Relaxed structures from a DFT study of Zn at the coincidence interface of Cu(111) with bcc Ta(110)

They can include metastable forms and reference structures, such as a clean host or a free molecule. Learned potentials proposed many of the starting structures, and made any amorphous part.

A periodic cell (Cu97Ta40Zn), relaxed in r2SCAN with the first 24 atoms held:
138
Lattice="7.5846 4.379 0 -2.5282 8.7579 0 0.9129 1.7468 23.9855" pbc="T T T"
Ta 0.338 3.872 20.048
Ta 3.619 4.77 20.002
Ta 6.896 5.652 20.015
Ta 4.634 7.392 20.05
Ta -0.975 8.268 20.037
Ta 0.043 10.903 19.997
Ta 3.338 11.817 20.033
Ta 1.357 6.507 20.109
Ta 2.33 9.189 20.098
Ta 5.619 10.016 20.083
Cu 1.108 2.26 22.237
Cu 2.27 4.449 22.222
Cu 5.094 4.63 22.236
Cu 1.385 11.192 22.22
Cu 3.554 6.615 22.31
Cu 6.22 6.824 22.319
Cu 0.084 9.008 22.298
Cu 5.026 13.202 22.303
Cu 4.904 8.844 22.408
Cu 3.815 10.988 22.425
Cu 6.289 11.154 22.401
Cu 7.389 9.021 22.455
Cu 1.112 6.769 22.619
Cu 2.482 8.844 22.604
Cu 2.814 2.093 0.335
Cu 0.257 2.047 0.413
Cu 6.596 4.241 0.393
Cu 4.07 4.251 0.402
Cu -0.965 8.675 0.374
Cu 2.812 10.817 0.415
Cu 1.529 4.214 0.501
Cu 5.318 6.423 0.506
Cu 4.082 8.605 0.513
Cu 1.539 8.653 0.504
Cu 5.358 10.844 0.454
Cu -1.023 4.245 0.592
Cu 2.812 6.387 0.554
Cu 0.253 6.465 0.599
Cu 1.566 1.351 2.465
Cu 2.828 3.523 2.497
Cu 5.354 3.528 2.482
Cu 6.617 5.709 2.508
Cu 1.546 10.109 2.505
Cu 4.065 10.093 2.523
Cu 5.351 12.297 2.489
Cu 0.28 3.51 2.555
Cu -1.015 5.714 2.6
Cu 1.528 5.696 2.584
Cu 4.076 5.695 2.557
Cu 0.264 7.922 2.566
Cu 2.788 7.892 2.564
Cu 5.311 7.885 2.591
Cu 0.307 0.612 4.555
Cu 1.564 2.799 4.566
Cu 4.091 2.799 4.56
Cu 0.258 4.979 4.628
Cu 2.807 4.98 4.597
Cu 5.356 4.985 4.568
Cu -0.999 7.173 4.633
Cu 1.522 7.162 4.632
Cu 4.048 7.163 4.63
Cu 6.599 7.172 4.598
Cu 0.285 9.37 4.591
Cu 2.799 9.351 4.599
Cu 5.306 9.353 4.643
Cu 4.085 11.549 4.566
Cu 0.298 2.079 6.608
Cu 2.822 2.07 6.63
Cu 6.627 4.25 6.601
Cu 1.535 4.267 6.638
Cu 4.086 4.264 6.611
Cu 5.334 6.454 6.641
Cu 2.821 10.798 6.627
Cu 0.261 6.438 6.716
Cu 2.784 6.436 6.693
Cu -0.981 8.63 6.678
Cu 1.537 8.613 6.684
Cu 4.047 8.613 6.725
Cu 6.581 8.637 6.688
Cu 5.32 10.807 6.71
Cu 2.797 3.576 8.637
Cu 6.631 5.715 8.611
Cu 2.828 12.251 8.602
Cu 1.524 1.358 8.689
Cu 0.292 3.54 8.692
Cu 4.085 5.748 8.689
Cu 1.538 10.071 8.685
Cu -0.978 5.723 8.808
Cu 1.541 5.71 8.796
Cu 0.273 7.904 8.786
Cu 2.8 7.862 8.835
Cu 5.361 7.916 8.778
Cu 4.059 10.053 8.815
Cu 5.311 12.259 8.753
Cu 4.019 2.87 10.585
Cu 5.398 4.93 10.565
Cu 6.721 7.061 10.73
Cu 1.614 2.87 10.773
Cu 0.165 9.473 10.772
Cu 5.281 13.692 10.8
Cu 0.311 4.882 10.874
Cu 2.971 5.11 10.863
Cu -1.028 7.261 10.881
Zn 2.636 9.273 10.928
Cu 3.915 11.471 10.912
Cu 1.432 7.074 10.961
Cu 4.279 7.255 10.955
Cu 5.432 9.451 10.954
Ta 0.956 1.71 13.106
Ta 1.943 4.328 13.137
Ta 5.248 5.236 13.076
Ta 6.256 7.87 13.139
Ta 1.749 11.309 13.089
Ta -0.305 6.086 13.174
Ta 2.957 6.953 13.184
Ta 0.719 8.677 13.168
Ta 4.021 9.586 13.227
Ta 5.029 12.22 13.158
Ta 0.328 3.898 15.434
Ta 3.615 4.761 15.401
Ta 6.896 5.657 15.398
Ta -0.942 8.271 15.447
Ta 0.076 10.893 15.394
Ta 3.358 11.785 15.422
Ta 1.341 6.521 15.474
Ta 4.618 7.391 15.456
Ta 2.353 9.151 15.479
Ta 5.636 10.026 15.482
Ta 0.957 1.707 17.719
Ta 1.969 4.338 17.732
Ta 5.246 5.212 17.714
Ta 1.704 11.34 17.723
Ta -0.306 6.077 17.799
Ta 2.971 6.97 17.784
Ta 6.261 7.833 17.761
Ta 0.701 8.709 17.775
Ta 3.983 9.598 17.798
Ta 5 12.22 17.751

A periodic cell (Cu97Ta40Zn), relaxed in r2SCAN with the first 24 atoms held:
138
Lattice="7.5846 4.379 0 -2.5282 8.7579 0 0.9129 1.7468 23.9855" pbc="T T T"
Ta 0.338 3.872 20.048
Ta 3.619 4.77 20.002
Ta 6.896 5.652 20.015
Ta 4.634 7.392 20.05
Ta -0.975 8.268 20.037
Ta 0.043 10.903 19.997
Ta 3.338 11.817 20.033
Ta 1.357 6.507 20.109
Ta 2.33 9.189 20.098
Ta 5.619 10.016 20.083
Cu 1.108 2.26 22.237
Cu 2.27 4.449 22.222
Cu 5.094 4.63 22.236
Cu 1.385 11.192 22.22
Cu 3.554 6.615 22.31
Cu 6.22 6.824 22.319
Cu 0.084 9.008 22.298
Cu 5.026 13.202 22.303
Cu 4.904 8.844 22.408
Cu 3.815 10.988 22.425
Cu 6.289 11.154 22.401
Cu 7.389 9.021 22.455
Cu 1.112 6.769 22.619
Cu 2.482 8.844 22.604
Cu 2.817 2.089 0.336
Cu 0.259 2.043 0.411
Cu 4.073 4.247 0.401
Cu 6.598 4.236 0.391
Cu -0.962 8.671 0.374
Cu 2.815 10.813 0.415
Cu 1.531 4.209 0.5
Cu 5.32 6.419 0.505
Cu 1.541 8.649 0.505
Cu 4.084 8.6 0.513
Cu 5.36 10.839 0.454
Cu -1.021 4.241 0.592
Cu 2.813 6.382 0.554
Cu 0.255 6.461 0.601
Cu 1.572 1.344 2.464
Cu 2.834 3.517 2.496
Cu 5.359 3.519 2.48
Cu 6.622 5.7 2.503
Cu 1.551 10.101 2.507
Cu 4.069 10.082 2.522
Cu 5.356 12.288 2.487
Cu 0.284 3.502 2.554
Cu -1.011 5.704 2.603
Cu 1.532 5.688 2.587
Cu 4.079 5.687 2.556
Cu 0.268 7.914 2.57
Cu 2.79 7.884 2.565
Cu 5.315 7.875 2.592
Cu 0.315 0.601 4.549
Cu 1.575 2.791 4.562
Cu 4.1 2.79 4.561
Cu 0.265 4.965 4.633
Cu 2.814 4.972 4.6
Cu 5.363 4.975 4.563
Cu -0.994 7.16 4.636
Cu 1.526 7.151 4.638
Cu 4.05 7.153 4.629
Cu 6.607 7.16 4.595
Cu 2.804 9.338 4.603
Cu 5.312 9.338 4.647
Cu 0.291 9.36 4.595
Cu 4.092 11.534 4.561
Cu 0.318 2.068 6.597
Cu 2.838 2.058 6.633
Cu 6.637 4.227 6.587
Cu 1.549 4.254 6.645
Cu 4.096 4.253 6.611
Cu 5.336 6.444 6.631
Cu 2.831 10.78 6.626
Cu 0.269 6.42 6.72
Cu 2.791 6.425 6.704
Cu -0.97 8.613 6.678
Cu 1.546 8.597 6.69
Cu 4.052 8.596 6.735
Cu 6.591 8.62 6.692
Cu 5.327 10.785 6.713
Cu 2.817 3.56 8.646
Zn 6.646 5.697 8.612
Cu 2.837 12.22 8.598
Cu 1.557 1.343 8.69
Cu 0.314 3.532 8.704
Cu 4.089 5.732 8.703
Cu 1.56 10.038 8.692
Cu -0.965 5.702 8.81
Cu 1.556 5.697 8.809
Cu 0.288 7.88 8.787
Cu 5.365 7.909 8.791
Cu 4.061 10.03 8.83
Cu 5.329 12.227 8.754
Cu 2.811 7.853 8.87
Cu 5.415 4.887 10.584
Cu 1.523 11.575 10.579
Cu 1.643 2.853 10.787
Cu 6.738 7.045 10.757
Cu 0.194 9.446 10.762
Cu 5.314 13.673 10.809
Cu 0.323 4.868 10.885
Cu 2.995 5.076 10.878
Cu -1.012 7.24 10.88
Cu 5.439 9.426 10.944
Cu 3.937 11.436 10.907
Cu 1.455 7.062 10.968
Cu 4.283 7.24 10.965
Cu 2.637 9.256 10.979
Ta 0.953 1.713 13.111
Ta 1.935 4.334 13.145
Ta 5.244 5.248 13.086
Ta 6.249 7.88 13.15
Ta 1.742 11.319 13.088
Ta -0.31 6.094 13.179
Ta 2.955 6.955 13.191
Ta 0.727 8.685 13.159
Ta 4.002 9.586 13.192
Ta 5.017 12.222 13.156
Ta 0.323 3.903 15.438
Ta 3.611 4.764 15.407
Ta 6.893 5.659 15.4
Ta -0.944 8.274 15.442
Ta 0.074 10.895 15.395
Ta 3.354 11.786 15.421
Ta 1.336 6.524 15.478
Ta 4.614 7.397 15.46
Ta 2.35 9.154 15.472
Ta 5.625 10.029 15.474
Ta 0.956 1.708 17.718
Ta 1.967 4.34 17.734
Ta 5.246 5.212 17.718
Ta 1.703 11.341 17.721
Ta 4.998 12.221 17.749
Ta -0.31 6.079 17.799
Ta 2.97 6.972 17.784
Ta 6.259 7.835 17.761
Ta 0.7 8.71 17.773
Ta 3.981 9.599 17.794

A periodic cell (Cu97Ta40Zn), relaxed in r2SCAN with the first 24 atoms held:
138
Lattice="7.5846 4.379 0 -2.5282 8.7579 0 0.9129 1.7468 23.9855" pbc="T T T"
Ta 0.338 3.872 20.048
Ta 3.619 4.77 20.002
Ta 6.896 5.652 20.015
Ta 4.634 7.392 20.05
Ta -0.975 8.268 20.037
Ta 0.043 10.903 19.997
Ta 3.338 11.817 20.033
Ta 1.357 6.507 20.109
Ta 2.33 9.189 20.098
Ta 5.619 10.016 20.083
Cu 1.108 2.26 22.237
Cu 2.27 4.449 22.222
Cu 5.094 4.63 22.236
Cu 1.385 11.192 22.22
Cu 3.554 6.615 22.31
Cu 6.22 6.824 22.319
Cu 0.084 9.008 22.298
Cu 5.026 13.202 22.303
Cu 4.904 8.844 22.408
Cu 3.815 10.988 22.425
Cu 6.289 11.154 22.401
Cu 7.389 9.021 22.455
Cu 1.112 6.769 22.619
Cu 2.482 8.844 22.604
Cu 2.819 2.09 0.333
Cu 0.26 2.044 0.411
Cu 4.074 4.249 0.4
Cu 6.6 4.238 0.391
Cu -0.96 8.672 0.373
Cu 2.817 10.814 0.414
Cu 1.532 4.21 0.498
Cu 5.321 6.42 0.506
Cu 1.543 8.649 0.504
Cu 4.086 8.601 0.513
Cu 5.361 10.841 0.453
Cu -1.02 4.241 0.593
Cu 2.815 6.383 0.553
Cu 0.256 6.461 0.6
Cu 1.576 1.346 2.46
Cu 2.836 3.518 2.492
Cu 5.362 3.523 2.478
Cu 6.626 5.704 2.505
Cu 1.555 10.102 2.502
Cu 4.073 10.086 2.522
Cu 5.36 12.291 2.486
Cu 0.286 3.503 2.553
Cu -1.01 5.707 2.601
Cu 1.534 5.689 2.583
Cu 4.083 5.69 2.555
Cu 0.272 7.915 2.566
Cu 2.795 7.884 2.565
Cu 5.317 7.878 2.595
Cu 0.323 0.606 4.548
Cu 1.577 2.791 4.559
Cu 4.104 2.792 4.55
Cu 0.265 4.969 4.627
Cu 2.817 4.973 4.594
Cu 5.369 4.98 4.563
Cu 1.532 7.149 4.632
Cu -0.988 7.164 4.633
Cu 4.058 7.154 4.636
Cu 6.61 7.163 4.6
Cu 2.811 9.34 4.597
Cu 5.315 9.344 4.649
Cu 0.298 9.36 4.587
Cu 4.098 11.543 4.561
Cu 0.32 2.071 6.606
Cu 2.841 2.06 6.616
Cu 6.652 4.247 6.587
Cu 1.547 4.258 6.632
Cu 4.103 4.258 6.598
Cu 5.351 6.444 6.645
Cu 2.838 10.788 6.614
Cu 0.274 6.422 6.717
Cu 2.8 6.424 6.705
Cu -0.961 8.62 6.675
Cu 1.555 8.591 6.675
Cu 4.059 8.601 6.738
Cu 6.593 8.624 6.694
Cu 5.333 10.796 6.713
Cu 2.814 3.569 8.615
Cu 6.661 5.709 8.61
Cu 2.866 12.253 8.569
Cu 1.554 1.348 8.685
Cu 0.313 3.529 8.7
Cu 4.109 5.736 8.698
Cu 1.566 10.033 8.655
Cu 5.335 12.249 8.749
Cu -0.962 5.708 8.807
Cu 1.563 5.696 8.806
Cu 0.295 7.882 8.781
Cu 5.379 7.903 8.789
Cu 4.069 10.037 8.829
Cu 2.82 7.853 8.87
Zn 1.549 11.585 10.518
Cu 5.448 4.922 10.568
Cu 6.75 7.053 10.745
Cu 1.653 2.856 10.782
Cu 0.204 9.443 10.755
Cu 5.327 13.684 10.798
Cu 0.332 4.873 10.882
Cu 3.006 5.087 10.882
Cu -1.009 7.241 10.878
Cu 5.442 9.428 10.945
Cu 3.955 11.451 10.908
Cu 1.457 7.07 10.966
Cu 4.291 7.242 10.964
Cu 2.649 9.255 10.98
Ta 0.951 1.717 13.111
Ta 1.931 4.34 13.147
Ta 5.238 5.243 13.082
Ta 6.246 7.874 13.146
Ta 1.728 11.31 13.117
Ta -0.316 6.09 13.178
Ta 2.958 6.958 13.19
Ta 0.721 8.678 13.16
Ta 4.004 9.59 13.194
Ta 5.025 12.226 13.16
Ta 0.321 3.903 15.438
Ta 3.609 4.767 15.41
Ta 6.89 5.66 15.4
Ta -0.945 8.273 15.445
Ta 0.07 10.895 15.4
Ta 3.352 11.787 15.424
Ta 1.334 6.524 15.478
Ta 4.614 7.397 15.459
Ta 2.348 9.155 15.473
Ta 5.624 10.029 15.476
Ta 0.956 1.709 17.718
Ta 1.966 4.342 17.735
Ta 5.244 5.214 17.72
Ta 1.702 11.342 17.724
Ta 4.997 12.222 17.75
Ta -0.311 6.079 17.8
Ta 2.969 6.973 17.784
Ta 6.258 7.835 17.761
Ta 0.699 8.71 17.775
Ta 3.981 9.6 17.795

A periodic cell (Cu97Ta40Zn), relaxed in r2SCAN with the first 24 atoms held:
138
Lattice="7.5846 4.379 0 -2.5282 8.7579 0 0.9129 1.7468 23.9855" pbc="T T T"
Ta 0.338 3.872 20.048
Ta 3.619 4.77 20.002
Ta 6.896 5.652 20.015
Ta 4.634 7.392 20.05
Ta -0.975 8.268 20.037
Ta 0.043 10.903 19.997
Ta 3.338 11.817 20.033
Ta 1.357 6.507 20.109
Ta 2.33 9.189 20.098
Ta 5.619 10.016 20.083
Cu 1.108 2.26 22.237
Cu 2.27 4.449 22.222
Cu 5.094 4.63 22.236
Cu 1.385 11.192 22.22
Cu 3.554 6.615 22.31
Cu 6.22 6.824 22.319
Cu 0.084 9.008 22.298
Cu 5.026 13.202 22.303
Cu 4.904 8.844 22.408
Cu 3.815 10.988 22.425
Cu 6.289 11.154 22.401
Cu 7.389 9.021 22.455
Cu 1.112 6.769 22.619
Cu 2.482 8.844 22.604
Cu 2.81 2.094 0.335
Cu 0.253 2.049 0.412
Cu 6.592 4.242 0.391
Cu 4.067 4.252 0.399
Cu -0.969 8.676 0.374
Cu 2.809 10.817 0.414
Cu 1.525 4.215 0.5
Cu 5.314 6.425 0.504
Cu 4.078 8.606 0.513
Cu 1.534 8.654 0.503
Cu 5.353 10.845 0.454
Cu -1.027 4.247 0.591
Cu 2.808 6.388 0.553
Cu 0.248 6.466 0.598
Cu 1.56 1.353 2.465
Cu 2.822 3.525 2.494
Cu 5.347 3.528 2.479
Cu 6.611 5.711 2.504
Cu 1.539 10.109 2.505
Cu 4.057 10.093 2.524
Cu 5.343 12.298 2.489
Cu 0.274 3.512 2.552
Cu -1.023 5.715 2.6
Cu 1.52 5.699 2.582
Cu 4.069 5.697 2.553
Cu 0.254 7.924 2.566
Cu 2.779 7.893 2.562
Cu 5.304 7.887 2.59
Cu 0.297 0.614 4.552
Cu 1.559 2.803 4.562
Cu 4.082 2.8 4.558
Cu 0.248 4.981 4.627
Cu 2.797 4.984 4.591
Cu 5.347 4.988 4.559
Cu -1.013 7.175 4.635
Cu 1.506 7.167 4.63
Cu 4.037 7.167 4.625
Cu 6.592 7.175 4.592
Cu 2.787 9.349 4.6
Cu 0.274 9.372 4.595
Cu 5.295 9.354 4.646
Cu 4.073 11.549 4.564
Cu 0.297 2.086 6.598
Cu 2.814 2.073 6.636
Cu 1.527 4.273 6.638
Cu 4.073 4.269 6.598
Cu 6.615 4.25 6.592
Cu 5.325 6.46 6.624
Cu 2.807 10.791 6.622
Cu 0.243 6.44 6.714
Cu 2.764 6.447 6.681
Cu -0.997 8.632 6.681
Cu 1.522 8.614 6.692
Cu 4.032 8.613 6.735
Cu 6.571 8.638 6.687
Cu 5.302 10.806 6.718
Cu 2.788 3.581 8.642
Cu 6.631 5.727 8.582
Cu 2.809 12.234 8.579
Cu 1.518 1.361 8.694
Cu 0.285 3.547 8.691
Cu 4.058 5.765 8.65
Cu 1.53 10.061 8.698
Cu -0.992 5.727 8.806
Cu 1.528 5.721 8.792
Cu 0.258 7.905 8.787
Cu 5.347 7.924 8.775
Cu 4.037 10.05 8.842
Cu 5.294 12.261 8.76
Cu 2.785 7.877 8.866
Zn 5.375 4.936 10.504
Cu 1.475 11.596 10.591
Cu 6.709 7.077 10.727
Cu 1.599 2.866 10.779
Cu 0.16 9.463 10.775
Cu 5.271 13.698 10.811
Cu 0.311 4.896 10.872
Cu 2.954 5.106 10.857
Cu -1.033 7.262 10.886
Cu 5.427 9.453 10.947
Cu 3.899 11.466 10.927
Cu 1.442 7.093 10.962
Cu 4.253 7.279 10.955
Cu 2.613 9.289 10.983
Ta 0.96 1.702 13.114
Ta 1.944 4.323 13.139
Ta 5.271 5.238 13.102
Ta 6.26 7.877 13.141
Ta 1.756 11.306 13.098
Ta -0.295 6.089 13.178
Ta 2.959 6.945 13.188
Ta 0.733 8.681 13.165
Ta 4.003 9.574 13.195
Ta 5.037 12.206 13.167
Ta 0.33 3.897 15.437
Ta 3.62 4.759 15.404
Ta 6.899 5.654 15.404
Ta -0.936 8.268 15.448
Ta 0.079 10.89 15.398
Ta 3.363 11.778 15.428
Ta 1.345 6.516 15.478
Ta 4.622 7.39 15.457
Ta 2.356 9.146 15.475
Ta 5.634 10.022 15.475
Ta 0.958 1.706 17.719
Ta 1.971 4.338 17.733
Ta 5.248 5.21 17.719
Ta 1.707 11.338 17.725
Ta -0.305 6.076 17.8
Ta 2.974 6.969 17.783
Ta 6.262 7.833 17.76
Ta 0.703 8.707 17.776
Ta 3.985 9.596 17.795
Ta 5.002 12.217 17.753

A periodic cell (Cu97Ta40Zn), relaxed in r2SCAN with the first 24 atoms held:
138
Lattice="7.5846 4.379 0 -2.5282 8.7579 0 0.9129 1.7468 23.9855" pbc="T T T"
Ta 0.338 3.872 20.048
Ta 3.619 4.77 20.002
Ta 6.896 5.652 20.015
Ta 4.634 7.392 20.05
Ta -0.975 8.268 20.037
Ta 0.043 10.903 19.997
Ta 3.338 11.817 20.033
Ta 1.357 6.507 20.109
Ta 2.33 9.189 20.098
Ta 5.619 10.016 20.083
Cu 1.108 2.26 22.237
Cu 2.27 4.449 22.222
Cu 5.094 4.63 22.236
Cu 1.385 11.192 22.22
Cu 3.554 6.615 22.31
Cu 6.22 6.824 22.319
Cu 0.084 9.008 22.298
Cu 5.026 13.202 22.303
Cu 4.904 8.844 22.408
Cu 3.815 10.988 22.425
Cu 6.289 11.154 22.401
Cu 7.389 9.021 22.455
Cu 1.112 6.769 22.619
Cu 2.482 8.844 22.604
Cu 2.821 2.097 0.336
Cu 0.263 2.052 0.413
Cu 6.602 4.245 0.392
Cu 4.076 4.255 0.402
Cu -0.958 8.68 0.373
Cu 2.819 10.821 0.415
Cu 1.535 4.218 0.501
Cu 5.324 6.426 0.506
Cu 4.089 8.609 0.513
Cu 1.546 8.657 0.505
Cu 5.365 10.848 0.452
Cu -1.017 4.248 0.592
Cu 2.818 6.392 0.554
Cu 0.259 6.469 0.6
Cu 1.579 1.358 2.466
Cu 2.84 3.531 2.498
Cu 5.365 3.534 2.481
Cu 6.629 5.715 2.507
Cu 1.558 10.115 2.507
Cu 4.077 10.1 2.522
Cu 5.363 12.304 2.486
Cu 0.292 3.517 2.554
Cu -1.003 5.72 2.599
Cu 1.54 5.705 2.586
Cu 4.087 5.703 2.557
Cu 0.277 7.93 2.568
Cu 2.8 7.9 2.566
Cu 5.323 7.891 2.592
Cu 0.325 0.621 4.553
Cu 1.583 2.81 4.566
Cu 4.109 2.81 4.562
Cu 0.277 4.988 4.627
Cu 2.825 4.992 4.598
Cu 5.373 4.995 4.567
Cu -0.981 7.184 4.629
Cu 1.541 7.175 4.636
Cu 4.066 7.173 4.631
Cu 6.617 7.181 4.598
Cu 0.304 9.381 4.596
Cu 2.818 9.362 4.602
Cu 5.324 9.362 4.64
Cu 4.102 11.559 4.563
Cu 0.326 2.091 6.606
Cu 2.847 2.085 6.635
Cu 1.561 4.283 6.64
Cu 4.107 4.28 6.613
Cu 6.651 4.262 6.598
Cu 5.358 6.465 6.64
Cu 2.843 10.814 6.629
Cu 0.287 6.453 6.71
Cu 2.81 6.455 6.7
Cu -0.957 8.642 6.676
Cu 1.565 8.63 6.693
Cu 4.071 8.626 6.727
Cu 6.606 8.648 6.685
Cu 5.343 10.819 6.703
Cu 2.828 3.593 8.646
Cu 6.665 5.731 8.607
Cu 2.856 12.274 8.601
Cu 1.559 1.372 8.691
Cu 0.327 3.554 8.691
Cu 4.112 5.765 8.697
Cu 1.573 10.088 8.7
Cu 5.341 12.273 8.747
Cu -0.942 5.745 8.786
Cu 1.576 5.73 8.795
Cu 0.307 7.925 8.783
Cu 5.388 7.922 8.77
Cu 4.072 10.069 8.807
Cu 2.829 7.89 8.865
Cu 4.071 2.889 10.587
Cu 5.444 4.963 10.566
Cu 6.765 7.076 10.736
Cu 1.655 2.884 10.781
Cu 0.217 9.503 10.767
Cu 5.325 13.703 10.793
Cu 0.356 4.91 10.868
Cu 3.006 5.114 10.878
Cu -0.978 7.295 10.884
Zn 5.454 9.467 10.9
Cu 3.937 11.485 10.896
Cu 1.477 7.104 10.952
Cu 4.293 7.27 10.968
Cu 2.643 9.298 10.984
Ta 0.956 1.706 13.107
Ta 1.938 4.325 13.139
Ta 5.22 5.216 13.078
Ta 1.722 11.296 13.09
Ta -0.32 6.078 13.178
Ta 2.95 6.948 13.19
Ta 6.236 7.851 13.151
Ta 0.711 8.67 13.156
Ta 3.994 9.579 13.218
Ta 5.021 12.22 13.153
Ta 0.317 3.893 15.434
Ta 3.606 4.754 15.407
Ta 6.889 5.649 15.395
Ta -0.949 8.265 15.443
Ta 0.066 10.887 15.399
Ta 3.35 11.778 15.42
Ta 1.331 6.515 15.476
Ta 4.61 7.385 15.459
Ta 2.342 9.145 15.475
Ta 5.621 10.021 15.479
Ta 0.953 1.705 17.719
Ta 1.964 4.336 17.734
Ta 5.243 5.208 17.716
Ta 1.701 11.337 17.724
Ta 4.996 12.218 17.749
Ta -0.313 6.075 17.799
Ta 2.968 6.968 17.784
Ta 6.257 7.83 17.761
Ta 0.697 8.706 17.774
Ta 3.98 9.596 17.797

A periodic cell (Cu97Ta40Zn), relaxed in r2SCAN with the first 24 atoms held:
138
Lattice="7.5846 4.379 0 -2.5282 8.7579 0 0.9129 1.7468 23.9855" pbc="T T T"
Ta 0.338 3.872 20.048
Ta 3.619 4.77 20.002
Ta 6.896 5.652 20.015
Ta 4.634 7.392 20.05
Ta -0.975 8.268 20.037
Ta 0.043 10.903 19.997
Ta 3.338 11.817 20.033
Ta 1.357 6.507 20.109
Ta 2.33 9.189 20.098
Ta 5.619 10.016 20.083
Cu 1.108 2.26 22.237
Cu 2.27 4.449 22.222
Cu 5.094 4.63 22.236
Cu 1.385 11.192 22.22
Cu 3.554 6.615 22.31
Cu 6.22 6.824 22.319
Cu 0.084 9.008 22.298
Cu 5.026 13.202 22.303
Cu 4.904 8.844 22.408
Cu 3.815 10.988 22.425
Cu 6.289 11.154 22.401
Cu 7.389 9.021 22.455
Cu 1.112 6.769 22.619
Cu 2.482 8.844 22.604
Cu 2.811 2.096 0.336
Cu 0.254 2.051 0.413
Cu 6.592 4.244 0.392
Cu 4.067 4.254 0.401
Cu -0.968 8.678 0.374
Cu 2.809 10.82 0.415
Cu 1.526 4.217 0.502
Cu 5.314 6.426 0.505
Cu 4.079 8.608 0.513
Cu 1.536 8.656 0.504
Cu 5.354 10.847 0.453
Cu -1.026 4.248 0.592
Cu 2.808 6.391 0.555
Cu 0.249 6.468 0.598
Cu 1.56 1.357 2.466
Cu 2.822 3.53 2.499
Cu 5.347 3.533 2.482
Cu 6.611 5.714 2.506
Cu 1.54 10.115 2.507
Cu 4.058 10.098 2.524
Cu 5.344 12.302 2.486
Cu 0.274 3.515 2.556
Cu -1.022 5.718 2.599
Cu 1.52 5.704 2.586
Cu 4.068 5.701 2.557
Cu 0.257 7.929 2.567
Cu 2.781 7.899 2.566
Cu 5.304 7.889 2.591
Cu 0.297 0.62 4.552
Cu 1.557 2.808 4.568
Cu 4.082 2.809 4.564
Cu 0.248 4.987 4.628
Cu 2.796 4.991 4.598
Cu 5.344 4.995 4.565
Cu -1.011 7.181 4.63
Cu 1.51 7.175 4.636
Cu 4.037 7.173 4.63
Cu 6.591 7.179 4.597
Cu 0.277 9.381 4.593
Cu 2.79 9.361 4.606
Cu 5.296 9.358 4.642
Cu 4.074 11.557 4.564
Cu 0.291 2.089 6.607
Cu 2.814 2.082 6.639
Cu 1.526 4.279 6.64
Cu 4.071 4.279 6.611
Cu 6.61 4.262 6.595
Cu 5.321 6.465 6.636
Cu 2.807 10.808 6.634
Cu 0.247 6.448 6.714
Cu 2.77 6.454 6.695
Cu -0.987 8.643 6.669
Cu 1.527 8.627 6.696
Cu 4.033 8.623 6.733
Cu 6.57 8.643 6.687
Cu 5.304 10.808 6.705
Cu 2.784 3.59 8.647
Cu 6.612 5.738 8.607
Cu 2.796 12.261 8.605
Cu 1.518 1.375 8.698
Cu 0.283 3.552 8.691
Cu 4.068 5.768 8.683
Cu 1.528 10.078 8.707
Cu -0.984 5.724 8.808
Cu 1.532 5.726 8.793
Cu 0.275 7.915 8.794
Cu 5.344 7.933 8.777
Cu 4.026 10.05 8.845
Zn 5.297 12.263 8.774
Cu 2.788 7.882 8.867
Cu 4.003 2.872 10.601
Cu 5.373 4.951 10.557
Cu 6.703 7.085 10.722
Cu 1.592 2.878 10.779
Cu 0.161 9.489 10.783
Cu 5.256 13.714 10.829
Cu 0.311 4.907 10.871
Cu 2.956 5.117 10.858
Cu -1.017 7.282 10.91
Cu 3.883 11.478 10.942
Cu 1.446 7.099 10.961
Cu 4.256 7.284 10.954
Cu 2.611 9.296 10.982
Cu 5.428 9.468 10.951
Ta 0.966 1.699 13.117
Ta 1.95 4.319 13.135
Ta 5.264 5.224 13.071
Ta 6.257 7.862 13.138
Ta 1.752 11.298 13.099
Ta -0.303 6.074 13.182
Ta 2.962 6.937 13.187
Ta 0.729 8.668 13.162
Ta 4.004 9.566 13.194
Ta 5.034 12.203 13.171
Ta 0.329 3.892 15.433
Ta 3.621 4.754 15.401
Ta 6.898 5.648 15.398
Ta -0.936 8.262 15.448
Ta 0.079 10.885 15.397
Ta 3.361 11.773 15.427
Ta 1.344 6.511 15.478
Ta 4.621 7.384 15.455
Ta 2.356 9.141 15.473
Ta 5.631 10.015 15.476
Ta 0.958 1.704 17.718
Ta 1.971 4.335 17.733
Ta 5.248 5.207 17.716
Ta 1.706 11.336 17.723
Ta -0.306 6.073 17.799
Ta 2.974 6.966 17.783
Ta 6.262 7.829 17.759
Ta 0.703 8.705 17.775
Ta 3.984 9.593 17.795
Ta 5.002 12.216 17.751
